Relaxed structures from a DFT study of these cases:
- Si vacancy in RhSi (P213)
- interstitial Rh in RhSi (P213)
- interstitial Si in RhSi (P213)
- Rh vacancy in RhSi (P213)
- Rh on Si's site in RhSi (P213)
- Si on Rh's site in RhSi (P213)

They can include metastable forms and reference structures, such as a clean host or a free molecule. Learned potentials proposed many of the starting structures, and made any amorphous part.

A periodic cell (Rh107Si108), relaxed in r2SCAN:
215
Lattice="14.0495 0 0 0 14.0495 0 0 0 14.0495" pbc="T T T"
Rh 0.697 0.698 0.719
Rh 10.086 0.717 0.72
Rh 5.36 0.76 0.73
Si 1.567 3.078 0.747
Si 10.964 3.085 0.741
Rh 5.306 5.272 0.706
Rh 0.707 5.406 0.718
Rh 10.076 5.403 0.714
Si 1.602 7.767 0.737
Si 6.287 7.775 0.74
Si 10.966 7.767 0.74
Rh 0.72 10.086 0.713
Rh 5.397 10.083 0.713
Rh 10.08 10.081 0.715
Si 6.288 12.449 0.739
Si 10.97 12.447 0.743
Si 1.615 12.457 0.746
Si 6.25 3.028 0.79
Si 7.774 0.742 1.612
Si 12.449 0.741 1.611
Rh 8.653 3.056 1.638
Rh 13.341 3.069 1.649
Si 7.752 5.411 1.6
Si 12.444 5.434 1.606
Si 3.089 5.458 1.605
Rh 3.991 7.734 1.614
Rh 8.65 7.737 1.63
Rh 13.334 7.745 1.629
Si 3.083 10.11 1.598
Si 7.764 10.107 1.602
Si 12.448 10.107 1.602
Rh 3.98 12.421 1.627
Rh 8.656 12.423 1.629
Rh 13.334 12.418 1.632
Si 3.132 0.775 1.655
Si 5.363 1.662 3.021
Rh 1.753 3.977 2.964
Rh 6.265 3.954 3.018
Rh 1.636 8.652 3.047
Rh 6.311 13.354 3.036
Si 0.765 1.608 3.058
Si 10.105 1.603 3.089
Rh 10.991 3.97 3.056
Si 0.75 6.283 3.075
Si 5.399 6.259 3.075
Si 10.103 6.286 3.083
Rh 6.31 8.644 3.056
Rh 10.991 8.653 3.058
Si 0.743 10.966 3.08
Si 5.43 10.969 3.081
Si 10.106 10.969 3.085
Rh 1.64 13.329 3.06
Rh 10.994 13.336 3.061
Rh 3.071 1.665 3.924
Si 3.996 3.893 3.908
Si 8.625 3.944 3.946
Si 13.299 3.943 3.945
Si 3.953 8.625 3.942
Si 8.623 8.623 3.944
Si 13.312 8.627 3.942
Si 3.953 13.3 3.941
Si 8.617 13.319 3.943
Si 13.315 13.31 3.942
Rh 7.72 1.648 3.97
Rh 12.43 1.627 3.968
Rh 3.06 6.328 3.985
Rh 7.722 6.29 3.961
Rh 12.42 6.312 3.968
Rh 3.061 10.988 3.966
Rh 7.736 10.994 3.965
Rh 12.424 10.992 3.972
Rh 0.735 0.722 5.381
Rh 5.377 0.714 5.379
Rh 10.081 0.718 5.395
Si 1.614 3.083 5.41
Si 6.283 3.072 5.432
Si 10.967 3.081 5.422
Rh 0.718 5.365 5.355
Rh 5.401 5.385 5.404
Rh 10.08 5.398 5.397
Si 1.605 7.766 5.42
Si 6.284 7.76 5.423
Si 10.969 7.764 5.422
Rh 0.717 10.08 5.397
Rh 5.403 10.08 5.397
Rh 10.08 10.081 5.4
Si 1.608 12.448 5.422
Si 10.967 12.448 5.423
Si 6.284 12.457 5.413
Si 3.08 0.737 6.284
Si 7.755 0.74 6.275
Si 12.451 0.739 6.281
Rh 3.969 3.045 6.312
Rh 8.652 3.054 6.314
Rh 13.337 3.053 6.308
Si 3.088 5.41 6.276
Si 7.764 5.416 6.285
Si 12.451 5.421 6.282
Rh 3.973 7.74 6.314
Rh 8.648 7.734 6.303
Rh 13.347 7.727 6.306
Si 3.085 10.104 6.285
Si 7.765 10.107 6.285
Si 12.451 10.106 6.286
Rh 3.971 12.419 6.31
Rh 8.645 12.429 6.304
Rh 13.34 12.43 6.306
Rh 1.622 3.97 7.734
Rh 6.307 3.963 7.744
Rh 10.993 3.968 7.738
Rh 6.313 8.65 7.741
Rh 10.995 8.65 7.737
Rh 1.627 8.651 7.739
Rh 1.626 13.335 7.739
Rh 6.307 13.338 7.739
Rh 10.993 13.333 7.738
Si 0.739 1.6 7.761
Si 5.422 1.594 7.764
Si 10.106 1.599 7.764
Si 0.74 6.28 7.761
Si 5.422 6.282 7.767
Si 10.106 6.285 7.764
Si 0.74 10.968 7.764
Si 5.426 10.968 7.764
Si 10.105 10.969 7.764
Rh 3.055 1.628 8.649
Rh 12.421 1.625 8.65
Si 3.94 3.942 8.623
Si 8.627 3.94 8.629
Si 13.307 3.943 8.625
Rh 3.055 6.305 8.647
Rh 12.423 6.309 8.649
Si 3.944 8.627 8.625
Si 8.628 8.623 8.626
Si 13.311 8.626 8.625
Si 3.944 13.31 8.626
Si 8.626 13.309 8.625
Si 13.31 13.311 8.627
Rh 7.738 1.622 8.652
Rh 7.739 6.308 8.652
Rh 3.056 10.995 8.652
Rh 7.742 10.994 8.651
Rh 12.425 10.996 8.653
Rh 0.712 0.716 10.078
Rh 5.398 0.715 10.089
Rh 10.082 0.712 10.083
Si 1.59 3.078 10.102
Si 6.283 3.072 10.108
Si 10.967 3.081 10.106
Rh 0.714 5.398 10.082
Rh 5.389 5.389 10.081
Rh 10.081 5.398 10.082
Si 1.601 7.766 10.102
Si 6.284 7.762 10.106
Si 10.967 7.764 10.107
Rh 0.716 10.084 10.082
Rh 5.399 10.083 10.08
Rh 10.078 10.08 10.083
Si 10.968 12.446 10.11
Si 1.604 12.45 10.109
Si 6.286 12.452 10.11
Si 3.082 0.738 10.958
Si 7.765 0.741 10.973
Si 12.447 0.741 10.97
Rh 3.956 3.034 10.999
Rh 8.656 3.052 10.993
Rh 13.329 3.055 10.992
Si 3.079 5.423 10.966
Si 7.762 5.419 10.967
Si 12.444 5.424 10.967
Rh 3.97 7.74 10.988
Rh 8.648 7.727 11.005
Rh 13.335 7.739 10.993
Si 3.082 10.108 10.965
Si 7.763 10.106 10.968
Si 12.449 10.107 10.969
Rh 3.971 12.425 10.995
Rh 8.644 12.427 10.999
Rh 13.347 12.426 11.005
Rh 1.619 3.966 12.415
Rh 6.326 3.964 12.405
Rh 10.988 3.97 12.428
Si 0.738 6.287 12.446
Si 5.417 6.275 12.45
Rh 1.627 8.651 12.422
Rh 6.309 8.655 12.42
Rh 10.99 8.651 12.424
Si 0.745 10.972 12.448
Si 5.424 10.971 12.447
Si 10.106 10.968 12.448
Rh 10.994 13.335 12.425
Rh 1.66 13.378 12.426
Rh 6.303 13.352 12.443
Si 0.742 1.608 12.458
Si 5.417 1.626 12.473
Si 10.108 1.603 12.45
Si 10.102 6.284 12.453
Rh 7.745 1.623 13.347
Rh 12.423 1.636 13.344
Si 3.946 3.936 13.275
Si 8.617 3.937 13.323
Si 13.308 3.946 13.31
Rh 3.059 6.318 13.326
Rh 12.423 6.311 13.335
Si 3.947 8.631 13.298
Si 8.624 8.623 13.312
Si 13.309 8.63 13.309
Rh 3.055 10.999 13.33
Rh 7.739 10.994 13.334
Rh 12.423 10.994 13.334
Si 3.941 13.322 13.322
Si 8.626 13.311 13.316
Si 13.308 13.312 13.313
Rh 7.696 6.307 13.368
Rh 3.047 1.719 13.46

A periodic cell (Rh107Si109), relaxed in r2SCAN:
216
Lattice="14.0495 0 0 0 14.0495 0 0 0 14.0495" pbc="T T T"
Si 1.412 3.086 0.65
Rh 0.701 0.709 0.728
Rh 10.092 0.724 0.728
Si 6.435 3.07 0.703
Si 10.961 3.086 0.74
Rh 5.237 5.198 0.732
Rh 0.7 5.431 0.724
Rh 10.07 5.405 0.711
Si 1.587 7.796 0.719
Si 6.296 7.792 0.742
Si 10.96 7.769 0.738
Rh 0.717 10.095 0.719
Rh 5.402 10.092 0.714
Rh 10.079 10.084 0.718
Si 1.593 12.438 0.734
Si 6.295 12.447 0.731
Si 10.968 12.445 0.739
Rh 5.362 0.851 0.764
Si 3.045 0.59 1.613
Si 7.785 0.739 1.614
Si 12.435 0.731 1.615
Si 3.973 3.052 1.631
Rh 8.65 3.073 1.65
Si 7.747 5.408 1.621
Si 12.427 5.446 1.606
Si 2.992 5.613 1.597
Rh 8.642 7.738 1.631
Rh 4.004 7.755 1.608
Rh 13.325 7.758 1.622
Si 3.082 10.113 1.598
Si 7.765 10.108 1.602
Si 12.438 10.111 1.602
Rh 3.991 12.424 1.61
Rh 8.654 12.424 1.62
Rh 13.327 12.426 1.624
Rh 13.319 3.075 1.662
Rh 1.827 3.951 2.896
Rh 6.173 3.919 3.021
Rh 1.638 8.648 3.047
Rh 6.324 13.337 3.037
Si 0.736 1.59 3.069
Si 5.465 1.56 3.123
Si 10.113 1.597 3.092
Rh 10.983 3.97 3.061
Si 0.738 6.298 3.077
Si 5.41 6.289 3.094
Si 10.103 6.289 3.082
Rh 6.311 8.642 3.069
Rh 10.985 8.646 3.061
Si 0.731 10.953 3.085
Si 5.434 10.961 3.086
Si 10.104 10.964 3.085
Rh 1.608 13.294 3.083
Rh 10.988 13.325 3.066
Rh 3.106 1.663 3.832
Si 13.309 8.628 3.943
Si 3.956 13.289 3.944
Si 8.634 13.303 3.949
Rh 7.738 1.646 3.982
Rh 12.433 1.614 3.969
Si 13.282 3.941 3.955
Si 8.628 3.952 3.954
Rh 3.07 6.324 3.974
Rh 7.723 6.267 3.95
Rh 12.425 6.307 3.961
Si 3.956 8.639 3.952
Si 8.626 8.62 3.951
Rh 3.069 10.983 3.959
Rh 7.742 10.987 3.964
Rh 12.425 10.984 3.967
Si 13.304 13.301 3.954
Si 3.955 3.98 4.093
Rh 0.73 5.346 5.327
Rh 0.758 0.733 5.381
Rh 5.379 0.701 5.396
Rh 10.087 0.719 5.4
Si 1.617 3.062 5.405
Si 6.285 3.069 5.444
Si 10.967 3.081 5.423
Rh 5.424 5.416 5.439
Rh 10.087 5.406 5.4
Si 1.603 7.767 5.419
Si 6.296 7.771 5.431
Si 10.972 7.764 5.423
Rh 0.718 10.08 5.401
Rh 5.408 10.086 5.407
Rh 10.084 10.081 5.405
Si 1.607 12.435 5.434
Si 6.29 12.44 5.43
Si 10.969 12.441 5.428
Si 3.072 0.729 6.286
Si 7.772 0.734 6.292
Si 12.454 0.733 6.285
Rh 3.952 3.033 6.309
Rh 8.65 3.063 6.312
Rh 13.337 3.052 6.301
Si 3.076 5.432 6.295
Si 7.776 5.418 6.298
Si 12.456 5.416 6.279
Rh 3.965 7.748 6.307
Rh 8.646 7.736 6.299
Rh 13.349 7.723 6.299
Si 3.08 10.106 6.288
Si 7.77 10.105 6.292
Si 12.45 10.105 6.289
Rh 3.961 12.42 6.309
Rh 8.646 12.428 6.305
Rh 13.338 12.433 6.304
Rh 1.62 3.972 7.729
Rh 10.99 3.965 7.737
Rh 1.621 8.649 7.741
Rh 6.309 8.65 7.749
Rh 10.995 8.646 7.739
Rh 1.618 13.333 7.746
Rh 6.306 13.332 7.745
Rh 10.993 13.327 7.742
Si 0.736 1.601 7.761
Si 5.428 1.591 7.771
Si 10.111 1.598 7.763
Rh 6.301 3.956 7.75
Si 0.735 6.282 7.757
Si 5.426 6.294 7.78
Si 10.108 6.287 7.764
Si 0.738 10.969 7.767
Si 5.427 10.97 7.769
Si 10.107 10.967 7.766
Rh 3.055 1.622 8.641
Rh 7.749 1.617 8.647
Rh 12.429 1.622 8.644
Si 3.939 3.943 8.619
Si 8.629 3.944 8.627
Si 13.305 3.945 8.618
Rh 3.061 6.308 8.638
Rh 12.428 6.305 8.641
Si 3.943 8.636 8.622
Si 8.631 8.624 8.628
Si 13.31 8.628 8.623
Rh 3.06 10.995 8.648
Si 3.944 13.309 8.625
Si 8.633 13.304 8.628
Si 13.311 13.31 8.631
Rh 7.743 6.307 8.653
Rh 7.747 10.991 8.651
Rh 12.429 10.994 8.653
Rh 0.718 0.722 10.084
Rh 5.411 0.714 10.091
Rh 10.09 0.716 10.083
Si 1.579 3.077 10.086
Si 6.294 3.068 10.094
Si 10.963 3.082 10.096
Rh 0.715 5.405 10.079
Rh 5.389 5.386 10.084
Rh 10.083 5.404 10.084
Si 1.596 7.773 10.096
Si 6.285 7.766 10.105
Si 10.965 7.764 10.105
Rh 0.72 10.092 10.087
Rh 5.403 10.089 10.087
Rh 10.08 10.08 10.087
Si 6.292 12.448 10.112
Si 10.969 12.443 10.109
Si 1.609 12.454 10.114
Si 3.084 0.728 10.94
Si 3.061 5.438 10.937
Si 7.773 0.729 10.962
Si 12.446 0.74 10.967
Rh 3.949 3.021 10.977
Rh 8.649 3.059 10.985
Rh 13.317 3.062 10.983
Si 7.76 5.421 10.965
Si 12.437 5.429 10.959
Rh 3.963 7.749 10.975
Rh 8.641 7.725 11.01
Rh 13.328 7.747 10.986
Si 3.079 10.115 10.963
Si 7.764 10.102 10.969
Si 12.446 10.11 10.969
Rh 3.973 12.432 10.995
Rh 8.641 12.428 10.997
Rh 13.352 12.434 11.008
Si 0.727 1.606 12.446
Si 5.435 1.614 12.444
Si 10.121 1.598 12.439
Rh 1.593 3.959 12.408
Rh 6.316 3.955 12.408
Rh 10.979 3.964 12.425
Si 0.724 6.301 12.432
Si 5.418 6.287 12.435
Rh 6.303 8.649 12.426
Rh 10.983 8.646 12.428
Rh 1.62 8.654 12.423
Si 0.743 10.976 12.443
Si 5.424 10.972 12.444
Si 10.105 10.966 12.446
Rh 10.994 13.332 12.426
Rh 1.679 13.405 12.438
Si 10.098 6.289 12.451
Rh 6.292 13.351 12.466
Si 3.938 4.033 13.119
Rh 7.781 1.601 13.316
Rh 12.426 1.636 13.346
Si 8.636 3.949 13.301
Si 13.278 3.964 13.295
Rh 3.066 6.325 13.301
Rh 12.42 6.31 13.328
Si 3.947 8.647 13.287
Si 8.621 8.619 13.317
Si 13.301 8.637 13.304
Rh 3.053 11.004 13.328
Rh 7.741 10.987 13.326
Rh 12.426 10.991 13.329
Si 3.963 13.327 13.325
Si 8.639 13.298 13.315
Si 13.307 13.314 13.311
Rh 7.669 6.295 13.387
Rh 3.073 1.788 13.535

A periodic cell (Rh109Si107), relaxed in r2SCAN:
216
Lattice="14.0495 0 0 0 14.0495 0 0 0 14.0495" pbc="T T T"
Rh 0.674 0.629 0.562
Rh 5.356 0.715 0.733
Rh 10.077 0.719 0.719
Si 6.264 3.079 0.744
Si 10.933 3.103 0.711
Rh 0.704 5.425 0.682
Rh 5.393 5.399 0.711
Rh 10.056 5.418 0.698
Si 1.595 7.766 0.731
Si 6.287 7.768 0.74
Si 10.963 7.779 0.734
Rh 0.715 10.077 0.703
Rh 5.402 10.077 0.713
Rh 10.085 10.095 0.714
Si 1.621 12.436 0.739
Si 6.274 12.458 0.745
Si 10.98 12.468 0.745
Si 1.534 3.009 0.861
Rh 13.219 3.172 1.511
Si 7.755 0.741 1.597
Rh 3.968 3.053 1.65
Rh 8.637 3.063 1.616
Si 3.087 5.445 1.564
Si 7.757 5.435 1.601
Si 12.419 5.458 1.58
Rh 3.971 7.736 1.621
Rh 8.654 7.749 1.626
Rh 13.324 7.754 1.62
Si 3.088 10.099 1.603
Si 7.77 10.113 1.601
Si 12.452 10.127 1.604
Rh 3.966 12.402 1.633
Rh 8.654 12.428 1.627
Rh 13.357 12.424 1.63
Si 2.945 0.778 1.673
Si 12.569 0.808 1.674
Rh 10.967 4.001 3.046
Rh 1.713 4.121 3.015
Rh 1.628 8.655 3.045
Rh 11.016 13.357 3.034
Rh 0.717 1.625 3.058
Si 5.443 1.595 3.082
Si 10.072 1.602 3.07
Rh 6.314 3.98 3.057
Si 0.728 6.319 3.081
Si 5.422 6.292 3.088
Si 10.109 6.297 3.078
Rh 6.317 8.654 3.052
Rh 11.002 8.666 3.054
Si 0.74 10.948 3.088
Si 5.435 10.966 3.082
Si 10.129 10.991 3.079
Rh 1.667 13.19 3.108
Rh 6.32 13.333 3.059
Si 13.382 3.822 3.876
Si 8.625 3.952 3.937
Si 3.961 8.621 3.941
Si 8.636 8.635 3.941
Si 13.305 8.637 3.942
Si 8.631 13.307 3.936
Si 13.381 13.446 3.905
Rh 3.201 1.575 4.009
Rh 7.736 1.638 3.97
Si 3.955 3.945 3.962
Rh 3.062 6.348 4.01
Rh 7.74 6.324 3.97
Rh 12.427 6.314 3.965
Rh 3.096 10.957 3.991
Rh 7.75 10.996 3.967
Rh 12.441 11.035 3.968
Si 3.969 13.278 3.954
Rh 12.27 1.668 4.054
Si 1.564 3.01 5.286
Rh 5.434 0.692 5.438
Rh 10.043 0.673 5.403
Si 6.292 3.08 5.429
Si 10.946 3.12 5.428
Rh 0.692 5.375 5.375
Rh 5.411 5.399 5.401
Rh 10.077 5.414 5.395
Si 1.595 7.76 5.426
Si 6.291 7.765 5.427
Si 10.978 7.77 5.415
Rh 0.717 10.071 5.4
Rh 5.414 10.071 5.404
Rh 10.093 10.087 5.389
Si 6.305 12.436 5.436
Si 10.99 12.459 5.421
Rh 0.767 0.674 5.543
Si 1.613 12.422 5.455
Si 3.113 0.729 6.311
Si 7.77 0.743 6.302
Si 12.447 0.721 6.297
Rh 3.99 3.05 6.307
Rh 13.338 3.034 6.309
Rh 8.655 3.062 6.312
Si 3.079 5.401 6.274
Si 7.767 5.429 6.287
Si 12.453 5.411 6.264
Rh 3.982 7.731 6.326
Rh 8.659 7.744 6.311
Rh 13.335 7.737 6.305
Si 3.095 10.086 6.296
Si 7.775 10.103 6.285
Si 12.452 10.117 6.274
Rh 3.993 12.398 6.335
Rh 8.66 12.407 6.324
Rh 13.341 12.425 6.331
Rh 1.626 3.95 7.697
Rh 6.314 3.971 7.744
Rh 10.992 3.972 7.735
Si 0.738 6.262 7.742
Rh 1.625 8.641 7.737
Rh 6.317 8.648 7.744
Rh 10.999 8.656 7.733
Si 0.747 1.601 7.785
Si 5.425 1.601 7.776
Si 10.1 1.595 7.764
Si 5.422 6.279 7.768
Si 10.109 6.292 7.762
Si 0.741 10.957 7.767
Si 5.435 10.956 7.776
Si 10.112 10.965 7.764
Rh 1.65 13.295 7.776
Rh 6.32 13.329 7.755
Rh 10.992 13.332 7.753
Si 3.933 3.939 8.616
Si 8.623 3.943 8.628
Si 13.312 3.939 8.606
Rh 3.047 6.298 8.646
Rh 12.422 6.306 8.638
Si 3.943 8.616 8.629
Si 8.63 8.627 8.625
Si 13.309 8.621 8.62
Si 3.955 13.297 8.646
Si 8.626 13.305 8.633
Si 13.311 13.303 8.634
Rh 3.059 1.624 8.661
Rh 7.737 1.631 8.659
Rh 12.411 1.626 8.655
Rh 7.738 6.314 8.652
Rh 3.062 10.977 8.662
Rh 7.743 10.989 8.658
Rh 12.421 10.989 8.656
Rh 0.703 0.714 10.078
Rh 5.395 0.717 10.092
Rh 10.067 0.713 10.082
Si 1.6 3.086 10.096
Si 6.278 3.083 10.112
Si 10.956 3.082 10.098
Rh 0.713 5.39 10.067
Rh 5.392 5.392 10.076
Rh 10.071 5.403 10.068
Si 1.599 7.755 10.098
Si 6.283 7.761 10.106
Si 10.968 7.766 10.099
Rh 0.711 10.074 10.078
Rh 5.402 10.074 10.085
Rh 10.077 10.081 10.079
Si 1.599 12.431 10.111
Si 6.288 12.448 10.116
Si 10.962 12.446 10.108
Si 3.084 0.747 10.973
Si 7.757 0.742 10.977
Si 12.439 0.747 10.967
Rh 3.963 3.056 10.996
Rh 8.642 3.057 10.996
Rh 13.328 3.068 10.979
Si 3.073 5.413 10.963
Si 7.757 5.424 10.966
Si 12.442 5.428 10.954
Rh 3.969 7.732 10.989
Rh 8.651 7.74 10.992
Rh 13.334 7.737 10.983
Si 3.086 10.1 10.968
Si 7.764 10.108 10.972
Si 12.448 10.104 10.965
Rh 3.985 12.409 11.002
Rh 8.647 12.422 11.001
Rh 13.329 12.421 10.997
Si 0.74 1.613 12.414
Rh 1.623 3.964 12.419
Rh 6.297 3.969 12.427
Rh 10.973 3.985 12.398
Si 0.736 6.282 12.436
Si 5.42 6.282 12.441
Si 10.097 6.294 12.438
Rh 1.629 8.651 12.409
Rh 6.311 8.653 12.419
Rh 10.988 8.665 12.413
Si 0.747 10.969 12.441
Rh 1.668 13.329 12.384
Rh 6.304 13.344 12.435
Rh 10.977 13.337 12.419
Si 5.401 1.604 12.471
Si 10.094 1.605 12.451
Si 5.427 10.969 12.454
Si 10.099 10.971 12.451
Rh 7.725 1.629 13.343
Rh 12.39 1.637 13.308
Si 3.923 3.938 13.321
Si 8.612 3.949 13.305
Si 13.288 3.973 13.274
Rh 3.054 6.314 13.318
Rh 7.726 6.32 13.33
Rh 12.406 6.335 13.315
Si 3.945 8.624 13.304
Si 8.625 8.634 13.309
Si 13.309 8.634 13.297
Rh 3.059 10.98 13.333
Rh 7.735 10.999 13.34
Rh 12.419 10.998 13.333
Si 3.932 13.312 13.331
Si 8.621 13.318 13.319
Si 13.272 13.304 13.288
Rh 3.034 1.649 13.358
